Relaxed point defects in SrWN3 (P21/c)

Each is one defect in a periodic cell, named by the atoms that it adds and removes. Nearby atoms may have rearranged, and its site needn't be the most stable one. Unless it was free, the lattice is the bulk crystal's, which may come from another functional.

One interstitial W atom (N48Sr16W17, charge +2), loosely relaxed in r2SCAN:
81
Lattice="-6.0648 5.6285 7.0266 6.0648 5.6285 -7.0266 -8.285 5.6285 -7.7559" pbc="T T T"
N -2.205 10.996 -14.129
N -2.585 9.983 -11.541
N -5.048 8.745 -10.732
W -3.6 9.743 -10.1
Sr -0.357 9.937 -9.955
N -3.999 11.553 -9.415
N -2.432 8.804 -8.888
Sr -6.512 13.263 -8.835
W -2.584 6.885 -8.668
Sr -5.919 7.139 -8.605
Sr 1.227 7.079 -8.252
N -6.114 9.956 -8.249
W -4.767 11.207 -7.515
N -3.461 6.807 -7.118
N -8.357 10.897 -7.092
N -0.912 10.853 -6.916
N -3.346 12.548 -6.854
N 3.465 6.986 -6.658
W -6.881 9.844 -6.491
W -6.78 15.61 -6.511
Sr -2.865 9.209 -6.308
W 0.577 9.861 -6.314
N -7.004 13.71 -6.252
N -6.791 7.957 -6.237
N 0.258 7.977 -5.933
N -5.469 10.958 -5.619
N -5.559 5.203 -5.257
Sr -9.086 12.58 -5.204
Sr -9.057 6.925 -5.138
N 1.552 5.165 -5.016
W -5.855 12.784 -4.996
W -5.781 7.054 -4.872
Sr -1.822 6.684 -4.685
W 1.406 7.062 -4.669
N -8.518 9.744 -4.696
N -4.395 13.76 -4.367
N -4.218 7.994 -4.348
N -1.767 4.125 -4.211
N -1.492 9.826 -4.175
N 2.941 8.04 -4.111
N -11.183 8.87 -3.787
N -6.894 12.582 -3.564
N -6.859 7.109 -3.441
N -4.017 8.811 -3.277
W -9.619 9.797 -3.265
N -4.166 3.134 -3.208
N 0.404 7.041 -3.203
Sr -6.351 9.946 -2.997
N -9.878 11.642 -2.875
W -2.65 4.173 -2.662
W -2.494 9.805 -2.71
Sr 0.739 10.184 -2.689
Sr 0.696 4.299 -2.65
N -2.743 6.08 -2.358
N -2.655 11.706 -2.371
N -8.644 8.882 -1.884
N -1.438 3.287 -1.466
W -8.653 7.006 -1.521
N -1.34 8.901 -1.444
Sr -4.872 7.167 -1.274
W -1.588 1.403 -1.093
W -1.685 7.02 -1.059
N -7.149 5.976 -0.995
N -11.941 10.031 -1.015
N -7.15 11.503 -1.046
N -4.443 4.194 -0.728
N -4.528 9.871 -0.731
N -0.054 0.456 -0.502
N -0.212 6.012 -0.453
N -7.079 10.795 0.113
N -2.736 7.072 0.377
Sr -9.52 9.759 0.495
W -5.561 9.838 0.715
Sr -2.314 4.062 0.91
Sr -2.312 9.805 0.878
N -5.753 7.958 1.096
N -4.427 5.172 2.007
Sr -7.889 6.953 2.311
W -4.549 7.082 2.309
N -3.048 8.122 2.882
N -5.465 7.117 3.839

One interstitial W atom (N48Sr16W17, charge +4), loosely relaxed in r2SCAN:
81
Lattice="-6.0648 5.6285 7.0266 6.0648 5.6285 -7.0266 -8.285 5.6285 -7.7559" pbc="T T T"
N -1.95 10.961 -14.266
N -2.849 9.945 -11.575
N -5.287 8.842 -10.721
W -3.835 9.909 -10.105
Sr -0.515 9.988 -10.108
N -3.965 11.818 -9.687
W -2.102 7.142 -9.311
N -2.714 8.905 -8.917
Sr -6.203 12.797 -8.79
Sr -5.757 7.185 -8.746
Sr 1.472 7.124 -8.477
N -5.641 9.925 -8.203
N -8.242 10.758 -7.208
W -1.151 6.806 -6.879
N -4.087 12.729 -6.874
W -6.657 9.851 -6.75
N -1.066 10.906 -6.81
W -6.523 15.576 -6.751
N -2.888 6.973 -6.586
N 3.624 7.002 -6.608
Sr -3.364 9.639 -6.411
N -6.804 13.668 -6.412
N -6.729 7.987 -6.294
W 0.414 9.865 -6.316
N 0.15 7.9 -5.932
N -5.432 5.135 -5.389
N -5.666 10.834 -5.401
Sr -9.034 12.489 -5.351
W -5.572 12.73 -5.35
Sr -9.012 6.991 -5.064
N 1.603 5.15 -4.994
W -5.705 7.016 -4.996
W 1.422 7.026 -4.633
N -8.964 9.672 -4.542
N -4.331 8.128 -4.334
N -1.701 4.344 -4.182
N -4.407 13.557 -4.191
Sr -1.953 7.174 -4.071
N -1.77 9.799 -4.103
N 2.868 8.102 -4.048
N -11.438 8.864 -3.665
N -7.01 12.901 -3.681
N -6.761 6.959 -3.571
N -4.145 3.184 -3.274
Sr -6.609 9.654 -3.292
N 0.474 7.034 -3.157
N -4.174 8.795 -3.158
W -9.886 9.826 -3.035
N -9.672 11.78 -2.773
W -2.656 4.22 -2.679
Sr 0.625 4.269 -2.67
W -2.662 9.84 -2.554
Sr 0.61 10.063 -2.614
N -2.541 11.764 -2.311
N -2.872 6.046 -2.123
N -8.772 8.863 -1.801
N -1.484 3.323 -1.485
N -6.855 11.293 -1.461
N -1.476 8.828 -1.417
W -9.047 7.043 -1.307
Sr -5.06 7.083 -1.261
N -11.587 10.019 -1.196
W -1.454 1.442 -1.062
W -1.781 6.989 -0.872
N -7.519 6.076 -0.78
N -4.633 4.175 -0.734
N -4.264 9.808 -0.663
N 0.11 0.488 -0.567
N -0.245 6.006 -0.433
N -6.95 10.507 -0.3
N -2.798 6.993 0.582
Sr -9.336 9.879 0.627
W -5.393 9.8 0.698
Sr -2.361 4.053 0.953
Sr -2.152 9.846 1.013
N -5.717 7.98 1.085
N -4.566 5.098 2.003
W -4.549 7.036 2.323
Sr -7.843 6.89 2.358
N -3.069 8.075 2.949
N -5.544 7.111 3.802

One interstitial W atom (N48Sr16W17, charge +6), loosely relaxed in r2SCAN:
81
Lattice="-6.0648 5.6285 7.0266 6.0648 5.6285 -7.0266 -8.285 5.6285 -7.7559" pbc="T T T"
N -2.263 10.854 -14.221
N -2.579 9.813 -11.746
N -5.136 8.836 -10.734
W -3.607 9.825 -10.305
Sr -0.317 9.833 -9.966
N -3.724 11.779 -9.704
N -2.608 9.023 -8.894
Sr -5.905 7.014 -8.691
Sr -5.943 13.029 -8.72
W -2.617 7.048 -8.61
Sr 1.228 7.213 -8.184
N -1.143 6.062 -7.918
W -3.533 11.193 -7.734
N -5.078 10.158 -7.55
N -7.79 10.726 -7.553
N -3.632 6.902 -7.138
N -3.918 12.732 -6.977
N -1.101 5.279 -6.817
N 3.496 6.988 -6.773
N -1.553 10.948 -6.845
W -6.851 15.438 -6.571
N -6.59 7.988 -6.314
W -6.658 9.939 -6.34
N -6.909 13.523 -6.259
W 0.146 9.875 -6.107
N 0.363 8.009 -5.833
Sr -3.445 9.036 -5.845
Sr -9.044 6.995 -5.524
N -5.64 5.095 -5.339
Sr -9.106 12.699 -5.238
N -5.584 10.796 -5.057
N 1.521 5.186 -4.992
W -5.715 6.931 -5.039
W -5.831 12.723 -4.877
N -8.364 9.911 -4.824
Sr -1.669 6.73 -4.696
W 1.509 7.078 -4.602
N -4.335 13.745 -4.371
N -1.46 4.187 -4.273
N -1.474 9.789 -4.328
N 3.056 8.108 -4.19
N -4.391 7.668 -3.977
N -11.003 8.947 -3.906
N -6.974 7.063 -3.609
W -9.485 9.919 -3.406
N -6.841 12.806 -3.409
N -4 3.203 -3.29
N -3.951 8.672 -3.264
N 0.581 7.139 -3.089
N -9.77 11.732 -2.884
W -2.471 4.187 -2.799
W -2.454 9.765 -2.803
Sr -6.242 10.111 -2.748
Sr 0.748 4.311 -2.629
Sr 0.795 9.96 -2.582
N -2.715 11.613 -2.41
N -2.569 6.064 -2.33
W -8.16 7.222 -2.247
N -8.538 9.009 -1.96
N -1.437 3.29 -1.494
N -1.379 8.915 -1.514
W -1.553 1.364 -1.212
Sr -4.713 7.039 -1.061
W -1.443 7.008 -1.128
N -7.437 5.98 -1.002
N -11.97 9.912 -1.044
N -5.07 4.379 -0.646
N 0.089 5.982 -0.621
N -4.695 9.794 -0.632
N -2.416 6.955 0.357
Sr -9.563 9.751 0.441
Sr -2.565 4.152 0.763
W -5.695 9.84 0.837
Sr -2.434 9.778 0.814
N -5.85 7.919 1.191
N -4.708 5.168 2.031
Sr -8.076 6.969 2.276
W -4.794 7.058 2.506
N -3.271 8.059 3.016
N -5.807 7.057 3.968
N -6.119 6.011 6.489

One interstitial W atom (N48Sr16W17, charge -2), loosely relaxed in r2SCAN:
81
Lattice="-6.0648 5.6285 7.0266 6.0648 5.6285 -7.0266 -8.285 5.6285 -7.7559" pbc="T T T"
N -2.327 11.001 -14.071
N -2.508 9.773 -11.715
N -5.222 8.972 -10.885
W -3.629 9.806 -10.288
Sr -0.368 9.932 -10.074
N -3.796 11.671 -9.849
N -2.746 8.743 -8.997
Sr -6.379 7.601 -8.912
W -2.678 6.782 -8.556
Sr -5.892 12.865 -8.569
Sr 1.194 7.148 -8.293
N -5.774 10.012 -8.085
N -8.224 11.004 -7.152
N -0.965 10.754 -6.969
N -3.451 12.445 -7.046
N -3.29 6.638 -6.808
N 3.392 7.125 -6.657
Sr -3.399 9.687 -6.608
W -6.72 9.999 -6.574
W -6.93 15.509 -6.448
W 0.556 9.851 -6.316
N -6.993 8.137 -6.243
N -6.821 13.565 -6.213
N 0.302 7.98 -5.956
N -5.533 5.256 -5.49
N -5.535 10.821 -5.29
Sr -9.069 7.051 -5.091
W -5.805 7.126 -5.059
N 1.684 5.22 -4.994
Sr -9.114 12.573 -5.041
W -5.793 12.687 -4.887
Sr -1.826 6.951 -4.737
W 1.492 7.118 -4.685
N -8.82 10.079 -4.475
N -4.296 8.075 -4.412
N -4.243 13.665 -4.356
N -1.56 4.203 -4.17
N -1.792 9.779 -4.219
N 2.967 8.148 -4.031
N -6.824 7.008 -3.593
N -11.236 8.813 -3.586
N -6.863 12.686 -3.454
N -4.062 3.192 -3.256
N 0.485 7.116 -3.207
N -4.176 8.772 -3.25
Sr -6.55 9.925 -2.995
W -9.795 9.955 -2.968
W -2.544 4.206 -2.689
Sr 0.706 4.55 -2.689
W -2.67 9.814 -2.661
Sr 0.716 9.98 -2.615
N -10.399 11.807 -2.635
N -2.652 6.122 -2.382
N -2.749 11.729 -2.356
N -8.558 8.746 -1.92
W -8.645 6.9 -1.595
N -1.424 8.951 -1.477
N -1.359 3.347 -1.434
Sr -4.815 7.101 -1.268
N -12.28 9.863 -1.187
W -1.654 1.446 -1.089
N -7.085 5.875 -1.088
W -1.537 7.058 -1.128
N -7.047 11.553 -1.031
N -4.444 4.253 -0.72
N -4.356 9.764 -0.703
N 0.003 6.102 -0.552
N -0.196 0.445 -0.451
W -10.894 11.136 -0.5
N -6.831 10.842 0.08
N -2.497 6.992 0.366
Sr -8.91 9.336 0.603
W -5.421 9.828 0.73
Sr -2.273 4.199 0.946
Sr -2.27 9.73 0.937
N -5.875 7.943 1.048
N -4.496 5.197 2.035
Sr -7.977 6.722 2.287
W -4.745 7.089 2.364
N -3.25 8.127 2.868
N -5.77 7.069 3.823

One interstitial W atom (N48Sr16W17, charge -4), loosely relaxed in r2SCAN:
81
Lattice="-6.0648 5.6285 7.0266 6.0648 5.6285 -7.0266 -8.285 5.6285 -7.7559" pbc="T T T"
N -2.097 10.983 -14.032
N -2.408 9.714 -11.74
N -5.169 9.253 -11.09
W -3.557 9.973 -10.314
Sr -0.351 9.914 -9.909
N -3.681 11.83 -9.901
Sr -5.692 7.786 -9.213
N -3.004 8.847 -8.887
W -2.682 6.899 -8.748
Sr -5.889 12.783 -8.525
Sr 1.396 7.116 -8.166
N -5.99 10.059 -8.051
N -1.169 6.071 -7.854
N -4.205 6.506 -7.542
N -8.465 10.791 -7.235
N -3.463 12.606 -7.121
W -6.017 5.97 -7.05
N -1.136 5.24 -6.778
N -1.107 10.867 -6.797
N 3.803 6.982 -6.735
Sr -3.635 9.92 -6.599
W -6.898 9.835 -6.499
N -6.661 7.879 -6.336
N -7.079 13.106 -6.312
W 0.407 9.901 -6.074
W -6.996 14.956 -6.081
N 0.332 7.957 -5.869
N -5.777 10.767 -5.271
Sr -9.242 12.438 -5.329
N -5.529 5.158 -5.203
Sr -8.951 7.014 -5.245
N 1.521 5.203 -5.016
Sr -1.855 6.878 -4.889
W -5.689 7.104 -4.753
N -8.634 9.673 -4.821
W -5.988 12.69 -4.696
W 1.377 7.061 -4.55
N -4.077 8.12 -4.523
N -1.606 4.14 -4.317
N -1.205 9.882 -4.286
N -4.372 13.506 -4.112
N 2.933 8.003 -4.042
N -11.169 8.814 -3.716
N -3.802 8.94 -3.465
N -6.784 7.179 -3.305
W -9.605 9.801 -3.291
N -7.145 12.691 -3.306
N -4.048 3.142 -3.155
N 0.354 7.058 -3.081
N -9.967 11.628 -3.047
W -2.276 9.869 -2.858
W -2.545 4.231 -2.8
Sr -6.345 9.966 -2.845
Sr 0.675 4.475 -2.589
N -2.742 6.139 -2.513
N -2.483 11.734 -2.396
Sr 0.992 10.061 -2.347
N -8.549 9.003 -1.892
W -8.57 7.071 -1.62
N -1.426 3.317 -1.539
N -1.27 8.985 -1.487
W -1.533 7.045 -1.255
W -1.266 1.432 -1.209
Sr -4.81 7.1 -1.172
N -7.134 5.949 -0.933
N -11.972 9.626 -0.711
N -4.736 9.894 -0.693
N -4.697 4.327 -0.562
N -0.15 5.939 -0.592
N 0.326 0.447 -0.425
N -2.556 7.043 0.205
Sr -9.66 9.61 0.491
Sr -2.41 4.019 0.823
W -5.692 9.843 0.817
Sr -2.279 9.823 0.837
N -5.829 7.919 1.138
N -4.423 5.229 2.146
Sr -7.975 6.965 2.209
W -4.7 7.11 2.465
N -3.184 8.212 2.814
N -5.655 7.168 4.004

One interstitial W atom (N48Sr16W17, charge +3, atomic moments summing to 0.8 μB), loosely relaxed in r2SCAN:
81
Lattice="-6.0648 5.6285 7.0266 6.0648 5.6285 -7.0266 -8.285 5.6285 -7.7559" pbc="T T T"
N -1.947 10.958 -14.271
N -2.843 9.936 -11.571
N -5.274 8.812 -10.702
W -3.834 9.896 -10.102
Sr -0.516 9.995 -10.093
N -3.982 11.805 -9.697
W -2.082 7.139 -9.292
N -2.7 8.905 -8.912
Sr -5.761 7.167 -8.752
Sr -6.216 12.802 -8.813
Sr 1.47 7.139 -8.462
N -5.626 9.911 -8.204
N -8.23 10.76 -7.21
W -1.078 6.751 -6.872
N -4.1 12.723 -6.881
W -6.645 9.848 -6.754
N -1.053 10.92 -6.826
W -6.526 15.571 -6.749
N -2.818 6.955 -6.561
N 3.652 6.999 -6.608
Sr -3.322 9.606 -6.421
W 0.44 9.88 -6.353
N -6.813 13.662 -6.412
N -6.739 7.985 -6.297
N 0.169 7.966 -5.926
N -5.437 5.141 -5.39
N -5.658 10.828 -5.403
Sr -9.036 12.472 -5.331
W -5.579 12.728 -5.347
Sr -9.045 6.983 -5.059
W -5.72 7.019 -4.989
N 1.725 5.096 -4.916
W 1.387 6.98 -4.654
N -8.989 9.673 -4.556
N -4.353 8.132 -4.316
N -1.737 4.327 -4.165
N -4.408 13.573 -4.205
Sr -1.96 7.189 -4.079
N 2.828 8.094 -4.067
N -1.823 9.814 -4.102
N -11.469 8.865 -3.685
N -6.997 12.892 -3.677
N -6.786 6.959 -3.572
N -4.168 3.19 -3.268
Sr -6.634 9.658 -3.3
N 0.439 6.982 -3.171
N -4.204 8.801 -3.138
W -9.911 9.821 -3.043
W -2.679 4.227 -2.654
Sr 0.625 4.263 -2.679
Sr 0.587 10.054 -2.663
N -9.658 11.763 -2.741
W -2.69 9.856 -2.537
N -2.539 11.787 -2.321
N -2.877 6.066 -2.123
N -8.799 8.853 -1.82
N -1.488 3.334 -1.471
N -6.853 11.259 -1.464
N -1.483 8.835 -1.428
W -9.065 7.036 -1.314
Sr -5.066 7.127 -1.234
N -11.597 10.008 -1.2
W -1.444 1.447 -1.071
W -1.775 6.994 -0.876
N -4.584 4.184 -0.763
N -7.527 6.097 -0.785
N -4.227 9.904 -0.655
N 0.116 0.472 -0.583
N -0.241 6.008 -0.43
N -6.979 10.426 -0.326
N -2.791 7.009 0.58
Sr -9.328 9.892 0.613
W -5.36 9.882 0.714
Sr -2.356 4.043 0.965
Sr -2.142 9.832 1.02
N -5.698 8.042 1.108
N -4.565 5.126 1.979
Sr -7.845 6.907 2.345
W -4.554 7.056 2.321
N -3.048 8.038 2.972
N -5.551 7.112 3.805

One interstitial W atom (N48Sr16W17, charge +1, atomic moments summing to 0.9 μB), loosely relaxed in r2SCAN:
81
Lattice="-6.0648 5.6285 7.0266 6.0648 5.6285 -7.0266 -8.285 5.6285 -7.7559" pbc="T T T"
N -2.211 10.988 -14.124
N -2.62 9.939 -11.531
N -5.088 8.771 -10.721
W -3.627 9.762 -10.07
Sr -0.37 9.919 -9.973
N -3.997 11.622 -9.54
N -2.443 8.795 -8.882
Sr -6.463 13.237 -8.845
W -2.604 6.891 -8.64
Sr -5.938 7.171 -8.605
Sr 1.219 7.084 -8.272
N -6.083 9.921 -8.24
W -4.742 11.234 -7.535
N -3.502 6.821 -7.1
N -8.348 10.912 -7.09
N -0.922 10.848 -6.916
N -3.342 12.586 -6.884
N 3.456 6.995 -6.661
W -6.844 9.889 -6.495
W -6.773 15.604 -6.521
Sr -2.913 9.235 -6.295
W 0.555 9.847 -6.306
N -6.971 13.712 -6.256
N -6.781 7.977 -6.224
N 0.256 7.957 -5.938
N -5.431 10.889 -5.536
N -5.565 5.197 -5.267
Sr -9.052 12.592 -5.177
Sr -9.064 6.916 -5.101
N 1.554 5.163 -5.007
W -5.803 12.748 -5.035
W -5.787 7.056 -4.872
Sr -1.828 6.707 -4.697
W 1.406 7.063 -4.667
N -8.548 9.761 -4.677
N -4.332 13.726 -4.392
N -4.218 7.974 -4.334
N -1.715 4.138 -4.202
N -1.494 9.825 -4.175
N 2.931 8.062 -4.118
N -11.208 8.892 -3.791
N -6.828 12.596 -3.583
N -6.868 7.098 -3.442
N -4.02 8.797 -3.266
W -9.641 9.807 -3.251
N -4.142 3.133 -3.234
N 0.399 7.046 -3.204
Sr -6.367 9.956 -3.018
N -9.885 11.663 -2.858
W -2.633 4.166 -2.672
W -2.503 9.804 -2.714
Sr 0.734 10.161 -2.679
Sr 0.723 4.303 -2.63
N -2.735 6.075 -2.358
N -2.663 11.706 -2.375
N -8.662 8.881 -1.888
W -8.656 6.979 -1.564
N -1.427 3.286 -1.465
N -1.349 8.918 -1.441
Sr -4.87 7.151 -1.271
W -1.592 1.401 -1.092
W -1.666 7.03 -1.071
N -7.14 5.96 -1.009
N -11.929 10.028 -1.027
N -7.164 11.51 -1.028
N -4.463 4.186 -0.718
N -4.549 9.866 -0.724
N -0.064 0.453 -0.495
N -0.197 6.023 -0.459
N -7.093 10.793 0.127
N -2.714 7.07 0.367
Sr -9.51 9.716 0.502
W -5.572 9.84 0.729
Sr -2.311 4.082 0.913
Sr -2.32 9.797 0.893
N -5.758 7.956 1.105
N -4.438 5.172 2.006
Sr -7.908 6.942 2.287
W -4.555 7.082 2.32
N -3.054 8.119 2.895
N -5.489 7.102 3.84

One interstitial W atom (N48Sr16W17, charge -1, atomic moments summing to 0.9 μB), loosely relaxed in r2SCAN:
81
Lattice="-6.0648 5.6285 7.0266 6.0648 5.6285 -7.0266 -8.285 5.6285 -7.7559" pbc="T T T"
N -2.295 10.971 -14.102
N -2.494 9.786 -11.718
N -5.181 8.957 -10.865
W -3.597 9.829 -10.282
Sr -0.341 9.962 -10.068
N -3.814 11.689 -9.881
Sr -6.376 7.587 -8.893
N -2.65 8.862 -8.941
W -2.643 6.927 -8.626
Sr -5.917 12.835 -8.579
Sr 1.188 7.133 -8.298
N -5.802 10.025 -8.086
W -4.779 5.574 -7.507
N -8.248 10.994 -7.136
N -3.456 12.427 -7.069
N -3.326 6.882 -6.884
N -0.976 10.784 -6.946
N 3.38 7.1 -6.654
Sr -3.419 9.697 -6.564
W -6.74 9.987 -6.57
W -6.865 15.541 -6.474
N -6.977 8.116 -6.263
W 0.535 9.846 -6.315
N -6.789 13.597 -6.223
N 0.293 7.965 -5.957
N -5.47 5.248 -5.453
N -5.569 10.829 -5.282
Sr -9.059 7.028 -5.143
Sr -9.107 12.539 -5.081
N 1.638 5.198 -5.011
W -5.805 7.119 -5.047
W -5.816 12.689 -4.874
Sr -1.855 6.941 -4.751
W 1.48 7.1 -4.698
N -8.804 9.988 -4.463
N -4.319 8.081 -4.388
N -4.254 13.622 -4.319
N -1.558 4.195 -4.169
N -1.793 9.769 -4.214
N 2.974 8.139 -4.081
N -6.846 7.01 -3.591
N -11.237 8.804 -3.639
N -6.919 12.706 -3.452
N -4.062 3.174 -3.239
N 0.504 7.114 -3.201
N -4.185 8.769 -3.226
W -9.798 9.851 -2.968
Sr -6.525 9.899 -2.994
W -2.544 4.195 -2.69
Sr 0.707 4.533 -2.688
W -2.674 9.812 -2.658
Sr 0.694 9.964 -2.613
N -10.212 11.759 -2.621
N -2.665 6.109 -2.379
N -2.739 11.727 -2.359
N -8.549 8.781 -1.868
W -8.656 6.901 -1.611
N -1.439 8.941 -1.465
N -1.364 3.331 -1.433
Sr -4.827 7.098 -1.251
N -12.179 9.909 -1.213
W -1.656 1.432 -1.082
N -7.116 5.888 -1.067
W -1.566 7.048 -1.115
N -7.122 11.556 -1.057
N -4.469 4.249 -0.719
N -4.401 9.8 -0.724
N -0.184 0.434 -0.467
N -0.029 6.095 -0.534
N -6.925 10.849 0.068
N -2.545 6.989 0.368
Sr -8.967 9.276 0.669
W -5.474 9.847 0.705
Sr -2.294 4.181 0.929
Sr -2.286 9.728 0.937
N -5.84 7.958 1.064
N -4.509 5.182 2.035
Sr -7.942 6.715 2.303
W -4.706 7.079 2.363
N -3.19 8.091 2.897
N -5.725 7.07 3.826

One interstitial W atom (N48Sr16W17, charge -3, atomic moments summing to 0.8 μB), loosely relaxed in r2SCAN:
81
Lattice="-6.0648 5.6285 7.0266 6.0648 5.6285 -7.0266 -8.285 5.6285 -7.7559" pbc="T T T"
N -2.103 11.003 -14.022
N -2.38 9.734 -11.713
N -5.149 9.244 -11.099
W -3.556 9.953 -10.319
Sr -0.321 9.93 -9.902
N -3.669 11.812 -9.893
Sr -5.734 7.754 -9.242
N -2.935 8.854 -8.907
W -2.711 6.912 -8.723
Sr -5.898 12.779 -8.536
Sr 1.366 7.117 -8.177
N -5.948 10.041 -8.068
N -1.208 6.076 -7.843
N -4.222 6.536 -7.534
N -8.446 10.776 -7.245
N -3.475 12.606 -7.115
W -6.044 6.001 -7.047
N -1.148 5.242 -6.776
N -1.105 10.869 -6.801
N 3.76 6.981 -6.726
Sr -3.612 9.898 -6.6
W -6.872 9.843 -6.531
N -6.683 7.894 -6.319
N -7.076 13.106 -6.319
W 0.404 9.893 -6.098
W -6.978 14.956 -6.095
N 0.329 7.956 -5.873
N -5.769 10.773 -5.29
Sr -9.221 12.404 -5.323
N -5.533 5.168 -5.206
Sr -8.956 7.029 -5.225
N 1.522 5.194 -5.017
Sr -1.851 6.882 -4.871
W -5.685 7.108 -4.752
N -8.646 9.698 -4.785
W -5.966 12.695 -4.707
W 1.382 7.06 -4.559
N -4.075 8.129 -4.518
N -1.572 4.147 -4.298
N -1.24 9.873 -4.287
N -4.342 13.526 -4.156
N 2.93 8.01 -4.038
N -11.18 8.808 -3.7
N -3.822 8.927 -3.438
N -6.785 7.176 -3.311
W -9.625 9.808 -3.27
N -7.083 12.699 -3.302
N -4.031 3.142 -3.182
N 0.358 7.054 -3.095
N -9.983 11.64 -3.029
Sr -6.358 9.959 -2.862
W -2.531 4.223 -2.795
W -2.291 9.862 -2.847
Sr 0.673 4.476 -2.607
N -2.741 6.13 -2.503
Sr 0.973 10.059 -2.362
N -2.488 11.731 -2.391
N -8.558 8.997 -1.883
W -8.58 7.07 -1.605
N -1.412 3.305 -1.526
N -1.277 8.971 -1.485
W -1.299 1.423 -1.183
W -1.541 7.034 -1.242
Sr -4.807 7.127 -1.19
N -7.139 5.966 -0.928
N -11.985 9.623 -0.69
N -4.742 9.909 -0.699
N -4.702 4.32 -0.581
N -0.15 5.928 -0.598
N 0.296 0.459 -0.423
N -2.557 7.028 0.221
Sr -9.659 9.614 0.511
Sr -2.414 4.025 0.821
Sr -2.285 9.819 0.839
W -5.695 9.855 0.809
N -5.811 7.929 1.134
N -4.44 5.218 2.127
Sr -7.961 6.957 2.22
W -4.684 7.105 2.443
N -3.164 8.196 2.82
N -5.634 7.159 3.974

One interstitial N atom (N49Sr16W16, charge +1, atomic moments summing to 1.5 μB), loosely relaxed in r2SCAN:
81
Lattice="-6.0648 5.6285 7.0266 6.0648 5.6285 -7.0266 -8.285 5.6285 -7.7559" pbc="T T T"
N -2.768 9.797 -11.594
N -5.262 8.805 -10.731
W -3.752 9.82 -10.113
Sr -0.474 9.968 -10.118
N -3.83 11.735 -9.779
N -2.6 8.888 -8.881
Sr -5.998 7.142 -8.735
Sr -6.016 12.759 -8.742
W -2.727 7 -8.467
Sr 1.14 7.187 -8.439
N -5.667 9.896 -8.22
N -8.136 16.501 -7.256
N -8.184 10.87 -7.24
N -3.698 6.978 -6.97
N -3.697 12.607 -6.988
N -1 10.869 -6.927
W -6.653 9.871 -6.736
W -6.618 15.499 -6.738
Sr -3.409 9.759 -6.557
N 3.538 6.941 -6.537
W 0.524 9.836 -6.383
N -6.777 7.978 -6.333
N -6.82 13.611 -6.348
N 0.527 7.899 -6.085
N -5.553 5.151 -5.431
N -5.575 10.767 -5.437
N 1.604 5.088 -5.05
Sr -8.923 6.946 -5.1
W -5.621 7.06 -5.104
Sr -8.951 12.53 -5.099
W -5.681 12.685 -5.099
N -1.304 9.356 -4.903
Sr -1.747 6.782 -4.814
W 1.55 7.031 -4.745
N -8.854 9.805 -4.557
N -4.119 8.108 -4.457
N -4.192 13.709 -4.465
N -1.703 4.14 -4.182
N 3.03 8.045 -4.076
N -1.785 9.842 -3.898
N -11.327 8.819 -3.688
N -6.594 7.1 -3.614
N -6.672 12.699 -3.622
N -4.172 3.217 -3.334
N 0.512 7.116 -3.293
N -4.087 8.82 -3.349
W -9.825 9.832 -3.061
Sr -6.567 9.937 -3.104
W -2.667 4.214 -2.679
Sr 0.628 4.311 -2.686
N -9.885 11.75 -2.728
Sr 0.626 9.938 -2.636
N -2.712 6.14 -2.41
W -2.897 9.891 -2.315
N -2.741 11.819 -2.319
N -8.653 8.905 -1.847
W -8.806 7.014 -1.467
N -1.518 3.303 -1.426
Sr -4.918 7.058 -1.338
N -1.554 8.93 -1.341
N -11.68 9.885 -1.185
W -1.657 7.004 -1.064
W -1.614 1.413 -1.028
N -7.268 6.013 -0.989
N -7.246 11.617 -0.973
N -4.539 4.321 -0.837
N -4.369 9.851 -0.823
N -0.116 6.015 -0.574
N -6.984 10.787 0.064
N -2.645 6.906 0.41
Sr -9.431 9.716 0.542
W -5.466 9.84 0.637
Sr -2.282 4.115 0.975
N -5.707 7.984 1.046
Sr -2.2 9.724 1.061
N -4.509 5.104 1.983
Sr -7.884 7.009 2.3
W -4.58 7.021 2.308
N -3.074 8.012 2.942
N -5.587 7.074 3.774
N -6.127 6.022 6.436

One interstitial N atom (N49Sr16W16, charge +3), loosely relaxed in r2SCAN:
81
Lattice="-6.0648 5.6285 7.0266 6.0648 5.6285 -7.0266 -8.285 5.6285 -7.7559" pbc="T T T"
N -2.252 10.88 -14.213
N -2.606 9.785 -11.713
N -5.174 8.886 -10.76
W -3.646 9.876 -10.273
Sr -0.321 10.005 -9.892
N -3.781 11.748 -9.857
W -2.362 7.091 -9.124
N -2.665 8.939 -8.888
Sr -5.853 7.125 -8.588
Sr -5.941 12.737 -8.603
Sr 1.34 7.152 -8.191
N -5.822 9.899 -8.008
N -3.076 6.708 -7.271
N -8.32 10.808 -7.146
N -3.621 12.557 -7.095
N -1.207 5.519 -7.007
N 3.602 7.017 -6.756
N -1.129 10.901 -6.768
N -2.385 5.929 -6.496
W -6.8 9.829 -6.526
Sr -3.482 9.788 -6.543
W -6.838 15.503 -6.533
N -6.819 7.906 -6.224
N -6.846 13.549 -6.246
W 0.355 9.858 -6.127
N 0.327 7.914 -5.788
Sr -9.15 12.551 -5.368
N -5.655 5.146 -5.292
N -5.645 10.804 -5.29
Sr -9.049 6.956 -5.23
N 1.5 5.127 -4.941
W -5.788 7.028 -4.887
W -5.874 12.65 -4.917
N -8.583 9.757 -4.6
W 1.461 7.051 -4.541
N -4.247 8.05 -4.478
N -1.391 4.298 -4.409
Sr -1.789 7.166 -4.449
N -1.383 9.878 -4.264
N -4.394 13.551 -4.258
N 2.971 8.095 -4.08
N -11.132 8.842 -3.716
N -7.041 12.736 -3.484
N -3.967 3.226 -3.411
N -6.761 7.081 -3.393
N -3.908 8.808 -3.405
W -9.627 9.827 -3.17
N 0.529 7.087 -3.027
W -2.438 4.21 -2.932
Sr -6.325 9.816 -2.913
N -9.818 11.793 -2.935
W -2.448 9.846 -2.828
Sr 0.795 4.348 -2.481
Sr 0.821 9.948 -2.518
N -2.678 11.716 -2.409
N -2.674 6.027 -2.345
N -8.615 8.955 -1.789
N -1.43 3.304 -1.621
W -8.701 7.017 -1.555
N -1.425 8.899 -1.52
W -1.479 1.392 -1.22
N -7.03 11.653 -1.193
W -1.561 7.004 -1.102
Sr -4.858 7.126 -1.104
N -11.908 9.924 -0.983
N -7.221 5.993 -0.898
N -4.789 4.229 -0.624
N -4.915 9.886 -0.581
N -0.071 5.99 -0.484
N -2.598 7.027 0.337
Sr -9.759 9.451 0.611
Sr -2.44 4.095 0.772
Sr -2.46 9.792 0.801
W -5.787 9.871 0.982
N -5.784 7.987 1.234
N -4.509 5.179 2.075
Sr -7.961 6.887 2.229
W -4.692 7.052 2.512
N -3.174 8.075 2.969
N -5.67 7.066 4
N -6.063 6.003 6.468
